Relaxed crystal structures

SrHgS2 (R-3m), relaxed in HSE06:
{"group": "R-3m", "cell": {"a": 4.151, "c": 19.28}, "sites": [["Sr", "3a", 0, 0, 0], ["Hg", "3b", 0, 0, 0.5], ["S", "6c", 0, 0, 0.2426]]}

Sr2NI (R-3m), relaxed in HSE06:
{"group": "R-3m", "cell": {"a": 4.003, "c": 23.284}, "sites": [["I", "3a", 0, 0, 0], ["N", "3b", 0, 0, 0.5], ["Sr", "6c", 0, 0, 0.2229]]}

Sr2PtO (R-3m), relaxed in HSE06:
{"group": "R-3m", "cell": {"a": 3.888, "c": 20.484}, "sites": [["Pt", "3a", 0, 0, 0], ["O", "3b", 0, 0, 0.5], ["Sr", "6c", 0, 0, 0.2366]]}
